Relaxed surfaces of Ga7BN8 (Cm)

Miller indices refer to the conventional cell with roughly a = 10.2 Å, b = 6.3 Å, c = 7.5 Å, beta = 133.2°. A slab's termination, or an adsorbate's site, needn't be the most stable one. Unless it was free, the lattice is the bulk crystal's, which may come from another functional.

A (001) slab (2 B, 14 Ga and 16 N atoms), relaxed in RPBE with the first 20 atoms held:
32
Lattice="6.0458 0 0 -2.7353 5.3917 0 0 0 23.3166" pbc="T T F"
N 0.952 3.128 5.556
Ga -0.579 4.068 5.877
N 5.032 0.623 5.965
B 3.839 1.355 6.191
N 2.457 0.573 6.508
Ga 0.646 1.502 6.498
N 3.911 2.941 6.508
Ga 2.264 4.136 6.498
Ga 2.931 0.099 8.476
N 0.181 1.709 8.467
Ga 4.548 2.733 8.476
N 1.868 4.457 8.467
Ga 6.008 0.023 9.43
N 3.135 1.787 9.408
Ga 1.462 2.814 9.415
N -1.084 4.378 9.614
N 5.375 0.412 11.209
Ga 3.737 1.418 11.202
N 0.782 3.232 11.231
B -0.628 4.098 11.212
N 2.336 0.176 11.982
N 4.21 3.229 11.982
Ga 0.735 1.397 12.063
Ga 2.397 4.104 12.063
Ga 2.897 0.011 13.99
N 0.202 1.731 13.991
Ga 4.611 2.803 13.99
N 1.858 4.429 13.991
Ga 1.726 2.652 14.651
Ga -2.677 5.356 14.695
N 3.277 1.7 14.781
N -1.129 4.406 14.992

A (001) slab with H added as an adsorbate (2 B, 14 Ga, 1 H and 16 N atoms, net moment 1 μB), relaxed in RPBE with the first 20 atoms held:
33
Lattice="6.0458 0 0 -2.7353 5.3917 0 0 0 23.3166" pbc="T T F"
N -1.148 4.417 5.803
N 3.259 1.711 5.988
Ga 1.708 2.664 6.134
Ga -2.694 5.367 6.095
Ga 2.879 0.029 6.798
N 0.182 1.743 6.8
Ga 4.587 2.811 6.798
N 1.838 4.44 6.8
Ga 0.713 1.413 8.723
Ga 2.373 4.117 8.723
N 2.334 0.207 8.8
N 4.182 3.216 8.8
N 5.375 0.412 9.608
Ga 3.737 1.418 9.614
N 0.782 3.232 9.586
B -0.628 4.098 9.604
N -1.084 4.378 11.202
Ga 6.008 0.023 11.386
N 3.135 1.787 11.409
Ga 1.462 2.814 11.401
Ga 2.926 0.075 12.303
Ga 4.568 2.747 12.302
N 0.198 1.724 12.36
N 1.862 4.437 12.358
N 3.937 2.909 14.249
N 2.499 0.564 14.251
Ga 0.671 1.44 14.272
Ga 2.331 4.146 14.267
B 3.843 1.352 14.549
N 5.046 0.614 14.834
N 0.952 3.133 15.221
Ga -0.734 4.162 15.315
H 1.296 2.931 16.164

A (001) slab with H added as an adsorbate (2 B, 14 Ga, 1 H and 16 N atoms, net moment 1 μB), relaxed in RPBE with the first 20 atoms held:
33
Lattice="6.0458 0 0 -2.7353 5.3917 0 0 0 23.3166" pbc="T T F"
N 0.952 3.128 5.556
Ga -0.579 4.068 5.877
N 5.032 0.623 5.965
B 3.839 1.355 6.191
N 2.457 0.573 6.508
Ga 0.646 1.502 6.498
N 3.911 2.941 6.508
Ga 2.264 4.136 6.498
Ga 2.931 0.099 8.476
N 0.181 1.709 8.467
Ga 4.548 2.733 8.476
N 1.868 4.457 8.467
Ga 6.008 0.023 9.43
N 3.135 1.787 9.408
Ga 1.462 2.814 9.415
N -1.084 4.378 9.614
N 5.375 0.412 11.209
Ga 3.737 1.418 11.202
N 0.782 3.232 11.231
B -0.628 4.098 11.212
N 2.326 0.173 11.987
N 4.209 3.239 11.987
Ga 0.715 1.391 12.095
Ga 2.393 4.125 12.095
Ga 2.918 0.032 13.923
Ga 4.602 2.772 13.922
N 0.192 1.708 13.997
N 1.874 4.447 13.998
Ga 1.709 2.663 14.61
N 3.265 1.706 14.758
N -1.183 4.436 14.921
Ga 5.89 0.096 15.126
H -0.83 4.219 15.858

A (001) slab with H added as an adsorbate (2 B, 14 Ga, 1 H and 16 N atoms, net moment 1 μB), relaxed in RPBE with the first 20 atoms held:
33
Lattice="6.0458 0 0 -2.7353 5.3917 0 0 0 23.3166" pbc="T T F"
N 0.952 3.128 5.556
Ga -0.579 4.068 5.877
N 5.032 0.623 5.965
B 3.839 1.355 6.191
N 2.457 0.573 6.508
Ga 0.646 1.502 6.498
N 3.911 2.941 6.508
Ga 2.264 4.136 6.498
Ga 2.931 0.099 8.476
N 0.181 1.709 8.467
Ga 4.548 2.733 8.476
N 1.868 4.457 8.467
Ga 6.008 0.023 9.43
N 3.135 1.787 9.408
Ga 1.462 2.814 9.415
N -1.084 4.378 9.614
N 5.375 0.412 11.209
Ga 3.737 1.418 11.202
N 0.782 3.232 11.231
B -0.628 4.098 11.212
N 2.332 0.164 11.978
N 4.218 3.238 11.979
Ga 0.721 1.407 12.097
Ga 2.381 4.113 12.098
H 2.648 2.089 13.494
Ga -1.366 2.829 13.946
Ga 0.172 5.329 13.945
N 0.227 1.74 14.033
N 1.863 4.401 14.035
N 3.093 1.812 14.38
Ga -2.673 5.355 14.691
N -1.117 4.399 15.001
Ga 1.527 2.773 15.193

A (001) slab (2 B, 14 Ga and 16 N atoms), relaxed in RPBE with the first 20 atoms held:
32
Lattice="6.0458 0 0 -2.7353 5.3917 0 0 0 23.3166" pbc="T T F"
N -1.148 4.417 5.803
N 3.259 1.711 5.988
Ga 1.708 2.664 6.134
Ga -2.694 5.367 6.095
Ga 2.879 0.029 6.798
N 0.182 1.743 6.8
Ga 4.587 2.811 6.798
N 1.838 4.44 6.8
Ga 0.713 1.413 8.723
Ga 2.373 4.117 8.723
N 2.334 0.207 8.8
N 4.182 3.216 8.8
N 5.375 0.412 9.608
Ga 3.737 1.418 9.614
N 0.782 3.232 9.586
B -0.628 4.098 9.604
N -1.084 4.378 11.202
Ga 6.008 0.023 11.386
N 3.135 1.787 11.409
Ga 1.462 2.814 11.401
Ga 2.946 0.072 12.276
Ga 4.58 2.732 12.276
N 0.202 1.712 12.356
N 1.875 4.438 12.355
N 2.481 0.56 14.27
Ga 0.674 1.489 14.323
N 3.938 2.93 14.268
Ga 2.29 4.121 14.323
B 3.862 1.344 14.589
N 5.054 0.612 14.832
Ga -0.556 4.057 14.906
N 0.972 3.118 15.26

A (001) slab with H added as an adsorbate (2 B, 14 Ga, 1 H and 16 N atoms, net moment 1 μB), relaxed in r2SCAN with the first 20 atoms held:
33
Lattice="5.9411 0 0 -2.6898 5.2973 0 0 0 23.1388" pbc="T T F"
N -1.133 4.342 5.808
N 3.197 1.684 5.986
Ga 1.669 2.622 6.105
Ga -2.657 5.277 6.072
Ga 2.834 0.027 6.772
N 0.181 1.712 6.776
Ga 4.51 2.758 6.772
N 1.807 4.361 6.776
N 2.297 0.212 8.728
Ga 0.703 1.388 8.657
N 4.102 3.153 8.728
Ga 2.332 4.042 8.657
N 5.284 0.403 9.527
Ga 3.673 1.392 9.532
N 0.778 3.169 9.505
B -0.617 4.025 9.523
N -1.068 4.302 11.106
Ga 5.903 0.023 11.277
N 3.083 1.754 11.298
Ga 1.44 2.763 11.29
Ga 2.875 0.071 12.177
N 0.192 1.694 12.23
Ga 4.489 2.702 12.177
N 1.828 4.359 12.23
N 2.446 0.541 14.085
Ga 0.66 1.411 14.105
N 3.876 2.87 14.085
Ga 2.292 4.069 14.105
B 3.777 1.328 14.392
N 4.968 0.597 14.668
N 0.93 3.075 15.031
Ga -0.721 4.088 15.122
H 1.263 2.871 15.97

A (001) slab with H added as an adsorbate (2 B, 14 Ga, 1 H and 16 N atoms, net moment 1 μB), relaxed in r2SCAN with the first 20 atoms held:
33
Lattice="5.9411 0 0 -2.6898 5.2973 0 0 0 23.1388" pbc="T T F"
N 0.93 3.076 5.584
Ga -0.577 4.001 5.875
N 4.955 0.605 5.956
B 3.773 1.331 6.175
N 2.409 0.554 6.501
Ga 0.639 1.468 6.487
N 3.848 2.899 6.501
Ga 2.232 4.063 6.487
Ga 2.88 0.095 8.426
N 0.177 1.679 8.417
Ga 4.47 2.686 8.426
N 1.834 4.379 8.417
N 3.083 1.754 9.341
Ga 1.44 2.763 9.349
Ga 5.903 0.023 9.362
N -1.068 4.302 9.532
N 5.284 0.403 11.111
Ga 3.673 1.392 11.106
N 0.778 3.169 11.134
B -0.617 4.025 11.116
N 2.289 0.179 11.88
N 4.127 3.175 11.88
Ga 0.705 1.367 11.982
Ga 2.352 4.05 11.982
Ga 2.871 0.028 13.777
N 0.191 1.678 13.846
Ga 4.526 2.724 13.777
N 1.842 4.368 13.847
Ga 1.675 2.618 14.464
N 3.206 1.679 14.586
N -1.164 4.361 14.752
Ga 5.789 0.094 14.95
H -0.818 4.149 15.685

A (001) slab (2 B, 14 Ga and 16 N atoms), relaxed in r2SCAN with the first 20 atoms held:
32
Lattice="5.9411 0 0 -2.6898 5.2973 0 0 0 23.1388" pbc="T T F"
N -1.133 4.342 5.808
N 3.197 1.684 5.986
Ga 1.669 2.622 6.105
Ga -2.657 5.277 6.072
Ga 2.834 0.027 6.772
N 0.181 1.712 6.776
Ga 4.51 2.758 6.772
N 1.807 4.361 6.776
N 2.297 0.212 8.728
Ga 0.703 1.388 8.657
N 4.102 3.153 8.728
Ga 2.332 4.042 8.657
N 5.284 0.403 9.527
Ga 3.673 1.392 9.532
N 0.778 3.169 9.505
B -0.617 4.025 9.523
N -1.068 4.302 11.106
Ga 5.903 0.023 11.277
N 3.083 1.754 11.298
Ga 1.44 2.763 11.29
Ga 2.894 0.069 12.151
N 0.196 1.682 12.225
Ga 4.499 2.686 12.151
N 1.84 4.361 12.225
N 2.429 0.538 14.099
N 3.871 2.887 14.099
Ga 0.663 1.455 14.154
Ga 2.254 4.047 14.154
B 3.793 1.318 14.427
N 4.974 0.593 14.664
Ga -0.557 3.987 14.729
N 0.948 3.064 15.053
